Relaxed structures: Fd-3m MgAl2O4(110) on F-43m GaP(110)

1 cell of MgAl2O4(110) on 2 of GaP(110), with [1-10] along [001]; the film is strained by −4.7% and −4.7% in the plane and +3.4% along its normal. The learned potential PET-MAD placed the film on the substrate, for up to three pairs of terminations. DFT then relaxed up to 6 Å on each side of the interface, with the rest of the substrate held and the rest of the film rigid, and the same atoms of each slab alone.

The interface (28 Al, 20 Ga, 14 Mg, 56 O and 20 P atoms), relaxed in r2SCAN+rVV10:
138
Lattice="0 5.4344 0 -7.6854 0 0 0 0 53.76" pbc="T T F"
P -3.849 1.202 7.045
P -0.006 1.202 7.045
Ga -5.77 2.338 7.645
Ga -1.927 2.338 7.645
Ga -3.843 0.001 9.094
Ga -0.001 0.001 9.094
P -5.766 4.078 9.18
P -1.924 4.078 9.18
P -3.843 1.336 11.072
P -0.001 1.336 11.072
Ga -5.763 2.704 11.109
Ga -1.92 2.704 11.109
Ga -3.843 0 13.007
Ga 0 0 13.007
P -5.764 4.076 13.007
P -1.921 4.076 13.007
P -3.843 1.359 14.929
P 0 1.359 14.929
Ga -5.764 2.717 14.929
Ga -1.921 2.717 14.929
Ga -3.843 0 16.85
Ga 0 0 16.85
P -5.764 4.076 16.85
P -1.921 4.076 16.85
P -3.843 1.359 18.772
P 0 1.359 18.772
Ga -5.764 2.717 18.772
Ga -1.921 2.717 18.772
Ga -3.843 0.002 20.699
P -5.756 4.067 20.693
P -1.93 4.061 20.708
Ga -0.001 5.414 20.667
P -7.674 1.361 22.556
Ga -5.766 2.736 22.644
Ga -1.919 2.697 22.639
P -3.853 1.343 22.653
Ga -7.579 5.285 24.314
Ga -3.966 5.181 24.382
P -5.809 3.836 24.696
P -1.897 3.954 24.66
O -0.197 0.902 25.912
O -3.687 0.644 26.262
Al -1.856 0.613 26.317
Mg -0.725 3.333 27.345
Mg -6.723 0.692 27.454
O -2.005 1.921 27.584
O -1.941 4.832 27.648
Al -3.875 1.95 27.68
O -5.604 2.146 27.659
O -5.606 4.67 27.692
Al -3.864 4.816 27.716
O -3.821 3.381 28.794
O -3.664 0.673 28.95
Al -5.748 3.39 28.977
Al -1.834 0.671 29.108
O -0.016 0.678 29.19
O -7.59 3.384 29.167
O -1.798 1.891 30.524
Al -7.616 2.037 30.494
O -5.762 2.192 30.506
Mg -2.919 3.388 30.5
O -5.764 4.585 30.509
Al -7.618 4.74 30.49
O -1.797 4.887 30.53
Mg -4.702 0.671 30.554
O -0.014 0.672 31.796
O -7.541 3.388 31.796
Al -1.856 0.671 31.982
Al -5.699 3.388 31.982
O -3.699 0.671 32.167
O -3.856 3.389 32.168
Mg -6.753 0.67 33.455
O -1.912 1.884 33.454
Al -3.778 2.03 33.455
O -5.644 2.175 33.454
Mg -0.803 3.389 33.455
O -5.641 4.599 33.454
Al -3.778 4.747 33.455
O -1.914 4.894 33.455
O -3.699 0.67 34.742
O -3.857 3.389 34.742
Al -1.856 0.671 34.928
Al -5.699 3.388 34.928
O -0.014 0.672 35.113
O -7.542 3.388 35.113
Mg -4.646 0.672 36.4
O -1.798 1.882 36.4
Al -7.621 2.03 36.4
O -5.757 2.177 36.401
Mg -2.91 3.387 36.4
O -5.755 4.601 36.4
Al -7.621 4.747 36.401
O -1.801 4.892 36.4
O -0.014 0.672 37.687
O -7.541 3.388 37.688
Al -1.856 0.671 37.873
Al -5.699 3.388 37.874
O -3.699 0.671 38.059
O -3.856 3.389 38.059
Mg -6.753 0.67 39.346
O -1.912 1.884 39.346
Al -3.778 2.03 39.346
O -5.644 2.175 39.346
Mg -0.803 3.389 39.346
O -5.641 4.599 39.346
Al -3.778 4.747 39.346
O -1.914 4.894 39.346
O -3.699 0.67 40.633
O -3.857 3.389 40.633
Al -1.856 0.671 40.819
Al -5.699 3.388 40.819
O -0.014 0.672 41.005
O -7.542 3.388 41.005
Mg -4.713 0.663 42.243
O -1.811 1.915 42.214
Al -7.599 2.035 42.303
O -5.754 2.195 42.278
Mg -2.952 3.408 42.325
O -5.773 4.584 42.308
Al -7.621 4.734 42.315
O -1.798 4.883 42.262
Al -1.862 0.725 43.584
O -0.049 0.657 43.622
O -7.594 3.384 43.618
O -3.659 0.521 43.835
Al -5.756 3.413 43.846
O -3.855 3.389 44.035
Al -3.92 1.882 45.033
O -2.061 1.887 44.979
O -5.648 2.083 45.056
Al -3.85 4.782 45.232
O -5.627 4.601 45.269
Mg -0.635 3.103 45.443
Mg -6.763 0.659 45.468
O -1.944 4.606 45.604
Al -1.881 0.76 46.39
O -3.671 0.76 46.483
O -0.347 1.433 46.752

The strained slab of Fd-3m MgAl2O4(110) alone (28 Al, 14 Mg and 56 O atoms), relaxed in r2SCAN+rVV10:
98
Lattice="0 5.4344 0 -7.6854 0 0 0 0 34.56" pbc="T T F"
O -0.353 1.415 6.909
O -3.671 0.745 7.182
Al -1.884 0.745 7.276
O -1.945 4.592 8.07
Mg -6.767 0.638 8.188
Mg -0.634 3.083 8.216
O -5.628 4.585 8.399
Al -3.853 4.763 8.433
Al -3.927 1.861 8.629
O -5.655 2.059 8.611
O -2.061 1.865 8.691
O -3.857 3.369 9.63
O -3.666 0.504 9.83
Al -5.759 3.394 9.821
O -0.053 0.638 10.05
Al -1.868 0.709 10.085
O -7.598 3.364 10.054
Mg -2.961 3.39 11.349
Mg -4.712 0.645 11.431
Al -7.603 2.017 11.372
O -5.756 2.176 11.394
O -5.776 4.567 11.362
Al -7.625 4.716 11.36
O -1.804 4.865 11.411
O -1.815 1.897 11.457
O -0.018 0.655 12.676
O -7.545 3.37 12.676
Al -1.86 0.654 12.862
Al -5.703 3.371 12.862
O -3.703 0.653 13.047
O -3.86 3.372 13.048
Mg -6.756 0.652 14.335
O -1.915 1.867 14.334
Al -3.782 2.012 14.335
O -5.647 2.158 14.334
Mg -0.806 3.372 14.335
O -5.645 4.582 14.334
Al -3.782 4.73 14.334
O -1.918 4.877 14.335
O -3.702 0.653 15.622
O -3.861 3.372 15.622
Al -1.86 0.654 15.808
Al -5.702 3.371 15.807
O -0.017 0.654 15.993
O -7.545 3.371 15.993
Mg -4.649 0.655 17.28
O -1.802 1.865 17.28
Al -7.624 2.012 17.28
O -5.76 2.16 17.28
Mg -2.914 3.37 17.28
O -5.758 4.584 17.28
Al -7.624 4.729 17.28
O -1.804 4.875 17.28
O -0.018 0.655 18.567
O -7.545 3.37 18.567
Al -1.86 0.654 18.753
Al -5.703 3.371 18.754
O -3.703 0.653 18.939
O -3.86 3.372 18.939
Mg -6.756 0.652 20.226
O -1.915 1.867 20.226
Al -3.782 2.012 20.226
O -5.647 2.158 20.226
Mg -0.806 3.372 20.226
O -5.645 4.582 20.226
Al -3.782 4.73 20.226
O -1.918 4.877 20.226
O -3.702 0.653 21.513
O -3.861 3.372 21.513
Al -1.86 0.654 21.699
Al -5.702 3.371 21.699
O -0.017 0.654 21.885
O -7.545 3.371 21.884
Mg -4.717 0.646 23.123
O -1.814 1.897 23.094
O -1.802 4.865 23.142
Al -7.603 2.018 23.183
O -5.758 2.178 23.158
Mg -2.956 3.391 23.205
O -5.777 4.566 23.188
Al -7.624 4.716 23.195
O -0.053 0.64 24.502
Al -1.865 0.708 24.464
O -7.598 3.366 24.498
O -3.663 0.504 24.715
Al -5.759 3.395 24.725
O -3.859 3.372 24.915
Al -3.923 1.865 25.913
O -2.065 1.869 25.859
O -5.652 2.066 25.936
O -5.63 4.584 26.149
Al -3.854 4.764 26.111
Mg -6.766 0.641 26.348
Mg -0.638 3.086 26.323
O -1.947 4.589 26.484
Al -1.884 0.743 27.27
O -3.674 0.743 27.363
O -0.351 1.416 27.632
